Relaxed structures: P6/mmm HfB2(0001) on Fm-3m TaN(100)

8 cells of HfB2(0001) on 7 of TaN(100), with [11-20] along [011]; the film is strained by +0.1% and −0.9% in the plane and +0.5% along its normal. The learned potential PET-MAD placed the film on the substrate, for up to three pairs of terminations. DFT then relaxed up to 6 Å on each side of the interface, with the rest of the substrate held and the rest of the film rigid, and the same atoms of each slab alone.

The interface (64 B, 32 Hf, 42 N and 42 Ta atoms), relaxed in r2SCAN+rVV10:
180
Lattice="3.1032 0 0 0 21.7221 0 0 0 40.32" pbc="T T F"
N 2.826 3.003 7.137
N 2.826 6.106 7.137
N 2.826 9.209 7.137
N 2.826 12.312 7.137
N 2.826 15.415 7.137
N 2.826 18.518 7.137
N 2.826 21.622 7.137
Ta 1.272 1.448 7.498
Ta 1.272 4.551 7.498
Ta 1.272 7.654 7.498
Ta 1.272 10.757 7.498
Ta 1.272 13.86 7.498
Ta 1.272 16.963 7.498
Ta 1.272 20.067 7.498
Ta 2.865 3.025 9.423
Ta 2.865 6.128 9.423
Ta 2.865 9.231 9.423
Ta 2.865 12.334 9.423
Ta 2.865 15.437 9.423
Ta 2.865 18.54 9.423
Ta 2.865 21.644 9.423
N 1.314 1.476 9.675
N 1.314 4.58 9.675
N 1.314 7.683 9.675
N 1.314 10.786 9.675
N 1.314 13.889 9.675
N 1.314 16.992 9.675
N 1.314 20.095 9.675
N 2.802 3.011 11.678
N 2.802 6.114 11.678
N 2.802 9.217 11.678
N 2.802 12.32 11.678
N 2.802 15.423 11.678
N 2.802 18.526 11.678
N 2.802 21.629 11.678
Ta 1.259 1.462 11.889
Ta 1.259 4.565 11.889
Ta 1.259 7.668 11.889
Ta 1.259 10.771 11.889
Ta 1.259 13.874 11.889
Ta 1.259 16.978 11.889
Ta 1.259 20.081 11.889
Ta 2.938 3.12 13.91
Ta 2.932 6.21 13.883
Ta 2.946 9.306 13.886
Ta 2.949 12.331 13.886
Ta 2.929 15.419 13.884
Ta 2.926 18.509 13.913
Ta 2.934 21.676 13.904
N 1.384 1.537 14.141
N 1.391 7.779 14.128
N 1.391 13.859 14.129
N 1.38 20.095 14.141
N 1.384 4.663 14.213
N 1.396 10.82 14.162
N 1.379 16.972 14.212
N 2.925 6.263 15.939
N 2.923 15.358 15.94
N 2.914 3.107 16.148
N 2.912 18.509 16.149
N 2.907 21.669 16.14
N 2.924 9.298 16.255
N 2.923 12.321 16.256
Ta 1.346 1.524 16.431
Ta 1.346 20.088 16.432
Ta 1.362 4.739 16.508
Ta 1.367 7.708 16.452
Ta 1.366 10.808 16.492
Ta 1.367 13.905 16.453
Ta 1.36 16.872 16.511
N 2.909 4.988 18.087
N 2.909 16.626 18.09
Ta 2.913 21.668 18.364
Ta 2.913 2.931 18.479
N 1.374 10.806 18.47
Ta 2.91 18.683 18.478
Ta 2.91 9.085 18.651
Ta 2.911 12.528 18.651
Ta 1.356 6.356 18.801
Ta 1.356 15.256 18.803
N 2.908 1.466 19.893
N 2.906 7.24 19.927
N 2.906 14.369 19.928
N 2.907 20.144 19.893
Hf 1.353 2.589 21.223
Hf 1.352 19.018 21.223
Hf 2.903 5.358 21.279
Hf 1.35 8.101 21.267
Hf 2.897 10.803 21.282
Hf 1.35 13.505 21.267
Hf 2.903 16.248 21.281
Hf 2.903 21.665 21.374
B 1.35 0.866 23.018
B 2.902 1.771 23.035
B 2.902 3.549 22.97
B 1.35 4.449 22.963
B 1.35 6.278 22.967
B 2.901 7.181 23.021
B 2.9 8.997 23
B 1.348 9.897 22.981
B 1.348 11.708 22.981
B 2.9 12.608 23
B 2.901 14.424 23.022
B 1.35 15.327 22.968
B 1.35 17.156 22.963
B 2.902 18.056 22.97
B 2.902 19.834 23.035
B 1.35 20.74 23.018
Hf 2.901 5.37 24.731
Hf 1.349 8.085 24.747
Hf 2.9 10.802 24.741
Hf 1.349 13.52 24.747
Hf 2.901 16.235 24.731
Hf 1.35 2.667 24.751
Hf 1.35 18.938 24.751
Hf 2.901 21.663 24.752
B 1.35 0.848 26.477
B 2.901 1.75 26.477
B 2.901 3.563 26.477
B 1.349 4.465 26.477
B 1.35 6.279 26.477
B 2.901 7.18 26.477
B 2.901 8.994 26.477
B 1.349 9.895 26.477
B 1.35 11.709 26.477
B 2.901 12.611 26.477
B 2.901 14.425 26.477
B 1.349 15.326 26.477
B 1.35 17.14 26.477
B 2.901 18.041 26.477
B 2.901 19.855 26.477
B 1.349 20.756 26.477
Hf 1.349 2.656 28.224
Hf 2.901 5.372 28.224
Hf 1.349 8.087 28.224
Hf 2.901 10.802 28.224
Hf 1.349 13.518 28.224
Hf 2.901 16.233 28.224
Hf 1.349 18.948 28.224
Hf 2.901 21.663 28.224
B 1.35 0.846 29.947
B 2.901 1.748 29.947
B 2.901 3.561 29.947
B 1.35 4.464 29.947
B 1.35 6.276 29.947
B 2.901 7.179 29.947
B 2.901 8.991 29.947
B 1.35 9.894 29.947
B 1.35 11.707 29.947
B 2.901 12.609 29.947
B 2.901 14.422 29.947
B 1.35 15.325 29.947
B 1.35 17.137 29.947
B 2.901 18.04 29.947
B 2.901 19.852 29.947
B 1.35 20.755 29.947
Hf 1.349 2.655 31.696
Hf 2.9 5.37 31.696
Hf 1.349 8.085 31.696
Hf 2.9 10.8 31.696
Hf 1.349 13.516 31.696
Hf 2.9 16.231 31.696
Hf 1.349 18.946 31.696
Hf 2.9 21.662 31.696
B 1.351 0.845 33.309
B 2.904 1.747 33.307
B 2.902 3.561 33.309
B 1.353 4.462 33.307
B 1.351 6.276 33.309
B 2.904 7.177 33.307
B 2.902 8.991 33.309
B 1.353 9.892 33.307
B 1.351 11.706 33.309
B 2.904 12.608 33.307
B 2.902 14.422 33.309
B 1.353 15.323 33.307
B 1.351 17.137 33.309
B 2.904 18.038 33.307
B 2.902 19.852 33.309
B 1.353 20.753 33.307

The strained slab of P6/mmm HfB2(0001) alone (64 B and 32 Hf atoms), relaxed in r2SCAN+rVV10:
96
Lattice="3.1032 0 0 0 21.7221 0 0 0 25.6" pbc="T T F"
Hf 1.333 2.644 6.793
Hf 2.885 5.36 6.793
Hf 1.333 8.075 6.793
Hf 2.885 10.79 6.793
Hf 1.333 13.505 6.793
Hf 2.885 16.221 6.793
Hf 1.333 18.936 6.793
Hf 2.885 21.651 6.793
B 1.333 0.836 8.48
B 2.885 1.738 8.48
B 2.885 3.551 8.48
B 1.333 4.453 8.48
B 1.333 6.267 8.48
B 2.885 7.168 8.48
B 2.885 8.982 8.48
B 1.333 9.883 8.48
B 1.333 11.697 8.48
B 2.885 12.598 8.48
B 2.885 14.412 8.48
B 1.333 15.314 8.48
B 1.333 17.128 8.48
B 2.885 18.029 8.48
B 2.885 19.843 8.48
B 1.333 20.744 8.48
Hf 1.333 2.644 10.225
Hf 2.885 5.36 10.225
Hf 1.333 8.075 10.225
Hf 2.885 10.79 10.225
Hf 1.333 13.505 10.225
Hf 2.885 16.221 10.225
Hf 1.333 18.936 10.225
Hf 2.885 21.651 10.225
B 1.334 0.836 11.964
B 2.885 1.738 11.964
B 2.885 3.551 11.964
B 1.333 4.453 11.964
B 1.334 6.267 11.964
B 2.885 7.168 11.964
B 2.885 8.982 11.964
B 1.333 9.883 11.964
B 1.334 11.697 11.964
B 2.885 12.598 11.964
B 2.885 14.412 11.964
B 1.333 15.314 11.964
B 1.334 17.128 11.964
B 2.885 18.029 11.964
B 2.885 19.843 11.964
B 1.333 20.744 11.964
Hf 1.333 2.644 13.71
Hf 2.885 5.36 13.71
Hf 1.333 8.075 13.71
Hf 2.885 10.79 13.71
Hf 1.333 13.505 13.71
Hf 2.885 16.221 13.71
Hf 1.333 18.936 13.71
Hf 2.885 21.651 13.71
B 1.334 0.833 15.433
B 2.885 1.736 15.433
B 2.885 3.549 15.433
B 1.334 4.452 15.433
B 1.334 6.264 15.433
B 2.885 7.167 15.433
B 2.885 8.979 15.433
B 1.334 9.882 15.433
B 1.334 11.694 15.433
B 2.885 12.597 15.433
B 2.885 14.41 15.433
B 1.334 15.313 15.433
B 1.334 17.125 15.433
B 2.885 18.028 15.433
B 2.885 19.84 15.433
B 1.334 20.743 15.433
Hf 1.333 2.643 17.183
Hf 2.884 5.358 17.183
Hf 1.333 8.073 17.183
Hf 2.884 10.788 17.183
Hf 1.333 13.504 17.183
Hf 2.884 16.219 17.183
Hf 1.333 18.934 17.183
Hf 2.884 21.649 17.183
B 1.335 0.833 18.796
B 2.888 1.734 18.794
B 2.886 3.548 18.796
B 1.337 4.45 18.794
B 1.335 6.264 18.796
B 2.888 7.165 18.794
B 2.886 8.979 18.796
B 1.337 9.88 18.794
B 1.335 11.694 18.796
B 2.888 12.595 18.794
B 2.886 14.409 18.796
B 1.337 15.311 18.794
B 1.335 17.125 18.796
B 2.888 18.026 18.794
B 2.886 19.84 18.796
B 1.337 20.741 18.794

The interface (64 B, 32 Hf, 42 N and 42 Ta atoms), relaxed in r2SCAN+rVV10:
180
Lattice="3.1032 0 0 0 21.7221 0 0 0 40.32" pbc="T T F"
N 2.826 3.003 7.115
N 2.826 6.106 7.115
N 2.826 9.209 7.115
N 2.826 12.312 7.115
N 2.826 15.415 7.115
N 2.826 18.518 7.115
N 2.826 21.622 7.115
Ta 1.272 1.448 7.476
Ta 1.272 4.551 7.476
Ta 1.272 7.654 7.476
Ta 1.272 10.757 7.476
Ta 1.272 13.86 7.476
Ta 1.272 16.963 7.476
Ta 1.272 20.067 7.476
Ta 2.865 3.025 9.402
Ta 2.865 6.128 9.402
Ta 2.865 9.231 9.402
Ta 2.865 12.334 9.402
Ta 2.865 15.437 9.402
Ta 2.865 18.54 9.402
Ta 2.865 21.644 9.402
N 1.314 1.476 9.653
N 1.314 4.58 9.653
N 1.314 7.683 9.653
N 1.314 10.786 9.653
N 1.314 13.889 9.653
N 1.314 16.992 9.653
N 1.314 20.095 9.653
N 2.802 3.011 11.656
N 2.802 6.114 11.656
N 2.802 9.217 11.656
N 2.802 12.32 11.656
N 2.802 15.423 11.656
N 2.802 18.526 11.656
N 2.802 21.629 11.656
Ta 1.259 1.462 11.867
Ta 1.259 4.565 11.867
Ta 1.259 7.668 11.867
Ta 1.259 10.771 11.867
Ta 1.259 13.874 11.867
Ta 1.259 16.978 11.867
Ta 1.259 20.081 11.867
Ta 3.057 0.178 13.834
Ta 3.083 9.435 13.848
Ta 3.07 3.217 13.873
Ta 3.086 6.335 13.854
Ta 3.097 12.51 13.855
Ta 3.071 15.665 13.852
Ta 3.08 18.713 13.873
N 1.508 20.3 14.019
N 1.507 1.685 14.119
N 1.529 4.763 14.095
N 1.529 7.892 14.082
N 1.54 10.968 14.091
N 1.521 14.099 14.077
N 1.518 17.18 14.132
N 3.04 0.094 16.064
N 2.995 6.274 16.105
N 3.031 9.399 16.064
N 2.989 12.481 16.112
N 3.026 18.688 16.074
Ta 1.421 20.227 16.14
N 3.018 3.189 16.168
N 3.037 15.591 16.154
Ta 1.378 4.737 16.296
Ta 1.481 7.822 16.303
Ta 1.415 10.931 16.316
Ta 1.459 13.981 16.293
Ta 1.495 1.637 16.435
Ta 1.477 17.096 16.434
N 1.501 20.257 18.207
N 1.496 1.285 18.284
N 1.519 4.858 18.318
Ta 3.054 6.551 18.33
N 1.5 13.964 18.323
N 1.495 17.497 18.28
N 1.502 8.069 18.405
N 1.524 10.754 18.401
Ta 3.063 12.283 18.357
Ta 3.047 18.809 18.954
Ta 3.051 21.7 18.961
Ta 3.081 9.416 19.334
Ta 3.068 3.992 19.624
Ta 3.068 14.847 19.625
B 3.068 5.827 20.912
B 3.069 13.007 20.914
B 1.511 19.312 20.949
B 1.511 21.231 20.948
B 3.067 2.155 21.044
B 3.068 7.628 20.963
B 3.07 11.205 20.956
B 3.064 16.674 21.048
B 3.063 0.401 21.128
B 1.517 3.026 21.074
B 1.516 4.879 21.126
B 1.519 8.532 21.089
B 1.518 10.299 21.087
B 1.517 13.954 21.125
B 1.514 15.803 21.078
B 3.062 18.425 21.129
Hf 3.065 20.276 22.726
Hf 1.514 1.273 22.813
Hf 3.066 3.995 22.813
Hf 1.516 6.711 22.762
Hf 3.069 9.416 22.795
Hf 1.516 12.12 22.761
Hf 3.067 14.835 22.813
Hf 1.513 17.557 22.816
B 3.066 0.357 24.524
B 3.066 2.172 24.527
B 1.515 3.081 24.531
B 1.515 4.904 24.535
B 3.067 5.802 24.511
B 3.067 7.607 24.521
B 1.516 8.508 24.52
B 1.516 10.322 24.521
B 3.067 11.223 24.521
B 3.067 13.027 24.512
B 1.515 13.926 24.535
B 1.515 15.748 24.532
B 3.066 16.657 24.528
B 3.066 18.473 24.525
B 1.514 19.374 24.508
B 1.514 21.178 24.508
Hf 1.515 1.269 26.254
Hf 3.066 3.984 26.254
Hf 1.515 6.699 26.254
Hf 3.066 9.415 26.254
Hf 1.515 12.13 26.254
Hf 3.066 14.845 26.254
Hf 1.515 17.56 26.254
Hf 3.066 20.276 26.254
B 3.066 0.362 28
B 3.067 2.176 28.001
B 1.514 3.077 28
B 1.515 4.891 28.001
B 3.066 5.792 28
B 3.067 7.606 28.001
B 1.514 8.508 28
B 1.515 10.322 28.001
B 3.066 11.223 28
B 3.067 13.037 28.001
B 1.514 13.938 28
B 1.515 15.752 28.001
B 3.066 16.653 28
B 3.067 18.467 28.001
B 1.514 19.369 28
B 1.515 21.183 28.001
Hf 1.513 1.269 29.741
Hf 3.065 3.984 29.741
Hf 1.513 6.699 29.741
Hf 3.065 9.415 29.741
Hf 1.513 12.13 29.741
Hf 3.065 14.845 29.741
Hf 1.513 17.561 29.741
Hf 3.065 20.276 29.741
B 3.064 0.361 31.447
B 3.064 2.174 31.447
B 1.513 3.076 31.447
B 1.513 4.889 31.447
B 3.064 5.792 31.447
B 3.064 7.604 31.447
B 1.513 8.507 31.447
B 1.513 10.319 31.447
B 3.064 11.222 31.447
B 3.064 13.035 31.447
B 1.513 13.937 31.447
B 1.513 15.75 31.447
B 3.064 16.653 31.447
B 3.064 18.465 31.447
B 1.513 19.368 31.447
B 1.513 21.18 31.447
Hf 1.513 1.27 33.16
Hf 3.065 3.985 33.16
Hf 1.513 6.7 33.16
Hf 3.065 9.416 33.16
Hf 1.513 12.131 33.16
Hf 3.065 14.846 33.16
Hf 1.513 17.561 33.16
Hf 3.065 20.277 33.16

The strained slab of P6/mmm HfB2(0001) alone (64 B and 32 Hf atoms), relaxed in r2SCAN+rVV10:
96
Lattice="3.1032 0 0 0 21.7221 0 0 0 25.6" pbc="T T F"
B 2.873 0.257 6.747
B 2.873 2.082 6.747
B 1.321 2.972 6.747
B 1.321 4.798 6.747
B 2.873 5.688 6.747
B 2.873 7.513 6.747
B 1.321 8.403 6.747
B 1.321 10.228 6.747
B 2.873 11.118 6.747
B 2.873 12.943 6.747
B 1.321 13.834 6.747
B 1.321 15.659 6.747
B 2.873 16.549 6.747
B 2.873 18.374 6.747
B 1.321 19.264 6.747
B 1.321 21.089 6.747
Hf 1.321 1.17 8.372
Hf 2.873 3.885 8.372
Hf 1.321 6.6 8.372
Hf 2.873 9.316 8.372
Hf 1.321 12.031 8.372
Hf 2.873 14.746 8.372
Hf 1.321 17.462 8.372
Hf 2.873 20.177 8.372
B 2.873 0.263 10.145
B 2.873 2.077 10.145
B 1.321 2.978 10.145
B 1.321 4.792 10.145
B 2.873 5.693 10.145
B 2.873 7.507 10.145
B 1.321 8.409 10.145
B 1.321 10.223 10.145
B 2.873 11.124 10.145
B 2.873 12.938 10.145
B 1.321 13.839 10.145
B 1.321 15.653 10.145
B 2.873 16.554 10.145
B 2.873 18.369 10.145
B 1.321 19.27 10.145
B 1.321 21.084 10.145
Hf 1.321 1.17 11.89
Hf 2.873 3.885 11.89
Hf 1.321 6.601 11.89
Hf 2.873 9.316 11.89
Hf 1.321 12.031 11.89
Hf 2.873 14.746 11.89
Hf 1.321 17.462 11.89
Hf 2.873 20.177 11.89
B 2.872 0.263 13.636
B 2.873 2.077 13.637
B 1.321 2.978 13.636
B 1.321 4.792 13.637
B 2.872 5.694 13.636
B 2.873 7.508 13.637
B 1.321 8.409 13.636
B 1.321 10.223 13.637
B 2.872 11.124 13.636
B 2.873 12.938 13.637
B 1.321 13.839 13.636
B 1.321 15.653 13.637
B 2.872 16.555 13.636
B 2.873 18.369 13.637
B 1.321 19.27 13.636
B 1.321 21.084 13.637
Hf 1.319 1.17 15.377
Hf 2.871 3.885 15.377
Hf 1.319 6.601 15.377
Hf 2.871 9.316 15.377
Hf 1.319 12.031 15.377
Hf 2.871 14.746 15.377
Hf 1.319 17.462 15.377
Hf 2.871 20.177 15.377
B 2.87 0.263 17.083
B 2.871 2.075 17.083
B 1.319 2.978 17.083
B 1.319 4.79 17.083
B 2.87 5.693 17.083
B 2.871 7.505 17.083
B 1.319 8.408 17.083
B 1.319 10.221 17.083
B 2.87 11.123 17.083
B 2.871 12.936 17.083
B 1.319 13.839 17.083
B 1.319 15.651 17.083
B 2.87 16.554 17.083
B 2.871 18.366 17.083
B 1.319 19.269 17.083
B 1.319 21.082 17.083
Hf 1.32 1.171 18.796
Hf 2.871 3.886 18.796
Hf 1.32 6.602 18.796
Hf 2.871 9.317 18.796
Hf 1.32 12.032 18.796
Hf 2.871 14.747 18.796
Hf 1.32 17.463 18.796
Hf 2.871 20.178 18.796
